Relaxed structures: Pm-3m ZrRu(111) on R3m Sb2TeSe2(0001)

3 cells of ZrRu(111) on 4 of Sb2TeSe2(0001), with [11-2] along [1-210]; the film is strained by +3.2% and +3.2% in the plane and −3.2% along its normal. The learned potential PET-MAD placed the film on the substrate, for up to three pairs of terminations. DFT then relaxed up to 6 Å on each side of the interface, with the rest of the substrate held and the rest of the film rigid, and the same atoms of each slab alone.

The interface (21 Ru, 24 Sb, 24 Se, 12 Te and 21 Zr atoms), relaxed in r2SCAN+rVV10:
102
Lattice="8.227 0 0 -4.1135 7.1247 0 0 0 53.76" pbc="T T F"
Se 0.005 2.375 6.515
Se 4.119 2.375 6.515
Se -2.052 5.937 6.515
Se 2.062 5.937 6.515
Sb 0.002 -0.001 8.01
Sb 4.116 -0.001 8.01
Sb -2.054 3.562 8.01
Sb 2.059 3.562 8.01
Se 2.062 1.19 9.841
Se 6.176 1.19 9.841
Se 0.006 4.752 9.841
Se 4.119 4.752 9.841
Sb 0 2.375 11.69
Sb 4.113 2.375 11.69
Sb -2.057 5.937 11.69
Sb 2.057 5.937 11.69
Te 0 0 13.459
Te 4.114 0 13.459
Te -2.057 3.562 13.459
Te 2.057 3.562 13.459
Se 2.057 1.188 16.448
Se 6.17 1.188 16.448
Se 0 4.75 16.448
Se 4.114 4.75 16.448
Sb 0 2.375 17.954
Sb 4.113 2.375 17.954
Sb -2.057 5.937 17.954
Sb 2.057 5.937 17.954
Se 0 0 19.761
Se 4.114 0 19.761
Se -2.057 3.562 19.761
Se 2.057 3.562 19.761
Sb 2.057 1.188 21.608
Sb 6.17 1.188 21.608
Sb 0 4.75 21.608
Sb 4.114 4.75 21.608
Te 0 2.375 23.378
Te 4.113 2.375 23.378
Te -2.057 5.937 23.378
Te 2.057 5.937 23.378
Se 0 0 26.366
Se 4.114 0 26.366
Se -2.057 3.562 26.366
Se 2.057 3.562 26.366
Sb 2.057 1.188 27.873
Sb 6.17 1.188 27.873
Sb 0 4.75 27.873
Sb 4.114 4.75 27.873
Se 4.153 2.384 29.618
Se 0.03 2.395 29.653
Se -2.151 5.928 29.711
Se 2.1 5.967 29.734
Sb 3.975 6.133 31.533
Sb -0.508 3.735 31.816
Sb 3.567 1.287 31.875
Sb 2.41 3.8 32.784
Te 6.355 1.382 32.897
Te 1.124 1.433 34.741
Te 5.169 4.171 34.721
Te 0.661 6.035 34.679
Ru 2.568 3.724 35.532
Ru 6.752 1.621 35.617
Ru -1.822 6.322 35.791
Zr 3.832 1.542 36.337
Zr -0.353 3.845 36.385
Zr 3.677 6.326 36.366
Ru 1.033 1.536 37.435
Ru 5.115 3.919 37.42
Ru 1.009 6.321 37.408
Zr 6.502 1.544 38.306
Zr 2.391 3.922 38.283
Zr -1.731 6.297 38.32
Ru 3.764 1.557 39.167
Ru -0.345 3.918 39.163
Ru 3.755 6.297 39.163
Zr 1.027 1.561 40.126
Zr 5.133 3.93 40.121
Zr 1.024 6.308 40.123
Ru 6.511 1.565 41.017
Ru 2.398 3.94 41.017
Ru -1.715 6.315 41.017
Zr 3.769 1.565 41.926
Zr -0.344 3.94 41.926
Zr 3.769 6.315 41.926
Ru 1.024 1.562 42.858
Ru 5.138 3.937 42.858
Ru 1.024 6.312 42.858
Zr 6.51 1.563 43.762
Zr 2.396 3.938 43.762
Zr -1.717 6.313 43.762
Ru 3.765 1.56 44.695
Ru -0.348 3.935 44.695
Ru 3.765 6.31 44.695
Zr 1.024 1.562 45.632
Zr 5.137 3.937 45.632
Zr 1.024 6.312 45.632
Ru 6.506 1.557 46.352
Ru 2.393 3.932 46.352
Ru -1.721 6.306 46.352
Zr 3.767 1.565 47.254
Zr -0.346 3.94 47.254
Zr 3.767 6.314 47.254

The strained slab of Pm-3m ZrRu(111) alone (21 Ru and 21 Zr atoms), relaxed in r2SCAN+rVV10:
42
Lattice="8.227 0 0 -4.1135 7.1247 0 0 0 25.6" pbc="T T F"
Ru 6.071 2.331 7.025
Ru 3.295 3.935 7.025
Ru -2.208 5.446 6.995
Zr 3.708 1.443 7.7
Zr -0.26 3.91 7.692
Zr 3.715 6.367 7.693
Ru 1.026 1.526 8.633
Ru 1.007 6.287 8.633
Ru 5.125 3.898 8.885
Zr 6.476 1.582 9.456
Zr 2.443 3.91 9.456
Zr -1.76 6.222 9.455
Ru 3.743 1.503 10.455
Ru -0.322 3.897 10.453
Ru 3.734 6.305 10.453
Zr 1.016 1.529 11.307
Zr 1.014 6.28 11.307
Zr 5.131 3.909 11.385
Ru 6.503 1.534 12.265
Ru 2.389 3.909 12.265
Ru -1.724 6.284 12.265
Zr 3.76 1.534 13.174
Zr -0.353 3.909 13.174
Zr 3.76 6.284 13.174
Ru 1.016 1.53 14.106
Ru 5.129 3.905 14.106
Ru 1.016 6.28 14.106
Zr 6.501 1.532 15.01
Zr 2.387 3.907 15.01
Zr -1.726 6.282 15.01
Ru 3.757 1.528 15.944
Ru -0.357 3.903 15.944
Ru 3.757 6.278 15.944
Zr 1.015 1.53 16.88
Zr 5.128 3.905 16.88
Zr 1.015 6.28 16.88
Ru 6.498 1.525 17.601
Ru 2.384 3.9 17.601
Ru -1.729 6.275 17.601
Zr 3.758 1.533 18.502
Zr -0.355 3.908 18.502
Zr 3.758 6.283 18.502

The interface (21 Ru, 24 Sb, 24 Se, 12 Te and 21 Zr atoms), relaxed in r2SCAN+rVV10:
102
Lattice="8.227 0 0 -4.1135 7.1247 0 0 0 56" pbc="T T F"
Se 0.005 2.375 7.433
Se 4.119 2.375 7.433
Se -2.052 5.937 7.433
Se 2.062 5.937 7.433
Sb 0.002 -0.001 8.928
Sb 4.116 -0.001 8.928
Sb -2.054 3.562 8.928
Sb 2.059 3.562 8.928
Se 2.062 1.19 10.759
Se 6.176 1.19 10.759
Se 0.006 4.752 10.759
Se 4.119 4.752 10.759
Sb 0 2.375 12.607
Sb 4.113 2.375 12.607
Sb -2.057 5.937 12.607
Sb 2.057 5.937 12.607
Te 0 0 14.377
Te 4.114 0 14.377
Te -2.057 3.562 14.377
Te 2.057 3.562 14.377
Se 2.057 1.188 17.365
Se 6.17 1.188 17.365
Se 0 4.75 17.365
Se 4.114 4.75 17.365
Sb 0 2.375 18.872
Sb 4.113 2.375 18.872
Sb -2.057 5.937 18.872
Sb 2.057 5.937 18.872
Se 0 0 20.679
Se 4.114 0 20.679
Se -2.057 3.562 20.679
Se 2.057 3.562 20.679
Sb 2.057 1.188 22.526
Sb 6.17 1.188 22.526
Sb 0 4.75 22.526
Sb 4.114 4.75 22.526
Te 0 2.375 24.296
Te 4.113 2.375 24.296
Te -2.057 5.937 24.296
Te 2.057 5.937 24.296
Se 0 0 27.284
Se 4.114 0 27.284
Se -2.057 3.562 27.284
Se 2.057 3.562 27.284
Sb 2.057 1.188 28.791
Sb 6.17 1.188 28.791
Sb 0 4.75 28.791
Sb 4.114 4.75 28.791
Se 4.15 2.421 30.476
Se -1.988 5.955 30.564
Se -0.113 2.306 30.657
Se 2.098 5.902 30.704
Sb 7.371 0.389 32.403
Sb -0.649 5.148 32.657
Sb 3.104 2.883 32.789
Sb 4.565 0.572 33.707
Te 4.916 4.89 33.898
Te 1.743 0.704 35.506
Te 1.8 5.128 35.488
Te 6.546 2.138 35.956
Zr 4.437 0.42 36.8
Zr 4.531 5.499 36.961
Zr 0.69 3.035 37.119
Ru 1.837 0.72 38.146
Ru 5.737 3.474 38.077
Ru 1.821 5.523 38.119
Zr 7.228 0.749 38.794
Zr 3.266 3.086 38.916
Zr -0.953 5.487 38.913
Ru 4.57 0.721 39.795
Ru 0.484 3.108 39.797
Ru 4.514 5.566 39.829
Zr 5.939 3.118 40.697
Zr 1.789 0.747 40.762
Zr 1.831 5.514 40.755
Ru 7.294 0.768 41.623
Ru 3.201 3.129 41.644
Ru -0.934 5.502 41.647
Zr 4.561 0.758 42.54
Zr 0.448 3.133 42.54
Zr 4.561 5.508 42.54
Ru 1.819 0.758 43.449
Ru 5.932 3.133 43.449
Ru 1.819 5.508 43.449
Zr 7.304 0.758 44.391
Zr 3.19 3.133 44.391
Zr -0.923 5.508 44.391
Ru 4.559 0.754 45.298
Ru 0.445 3.129 45.298
Ru 4.559 5.504 45.298
Zr 1.817 0.755 46.196
Zr 5.93 3.13 46.196
Zr 1.817 5.505 46.196
Ru 7.3 0.753 47.067
Ru 3.186 3.128 47.067
Ru -0.927 5.503 47.067
Zr 4.558 0.749 48.003
Zr 0.445 3.124 48.003
Zr 4.558 5.499 48.003
Ru 1.817 0.746 48.602
Ru 5.931 3.121 48.602
Ru 1.817 5.496 48.602

The strained slab of Pm-3m ZrRu(111) alone (21 Ru and 21 Zr atoms), relaxed in r2SCAN+rVV10:
42
Lattice="8.227 0 0 -4.1135 7.1247 0 0 0 25.6" pbc="T T F"
Zr 4.551 0.794 7.105
Zr 0.437 3.169 7.105
Zr 4.551 5.544 7.105
Ru 1.806 0.787 7.984
Ru 5.919 3.162 7.984
Ru 1.806 5.537 7.984
Zr 7.284 0.778 8.737
Zr 3.171 3.153 8.737
Zr -0.943 5.528 8.737
Ru 4.544 0.782 9.657
Ru 0.431 3.157 9.657
Ru 4.544 5.532 9.657
Zr 1.802 0.782 10.601
Zr 5.915 3.157 10.601
Zr 1.802 5.532 10.601
Ru 7.289 0.786 11.522
Ru 3.175 3.16 11.522
Ru -0.938 5.535 11.522
Zr 4.548 0.789 12.428
Zr 0.435 3.164 12.428
Zr 4.548 5.539 12.428
Ru 1.806 0.789 13.338
Ru 5.919 3.164 13.338
Ru 1.806 5.539 13.338
Zr 7.291 0.789 14.28
Zr 3.177 3.164 14.28
Zr -0.936 5.539 14.28
Ru 4.546 0.786 15.186
Ru 0.432 3.161 15.186
Ru 4.546 5.536 15.186
Zr 1.803 0.787 16.085
Zr 5.917 3.162 16.085
Zr 1.803 5.537 16.085
Ru 7.287 0.785 16.956
Ru 3.173 3.16 16.956
Ru -0.94 5.534 16.956
Zr 4.545 0.781 17.892
Zr 0.432 3.156 17.892
Zr 4.545 5.53 17.892
Ru 1.804 0.777 18.49
Ru 5.918 3.152 18.49
Ru 1.804 5.527 18.49
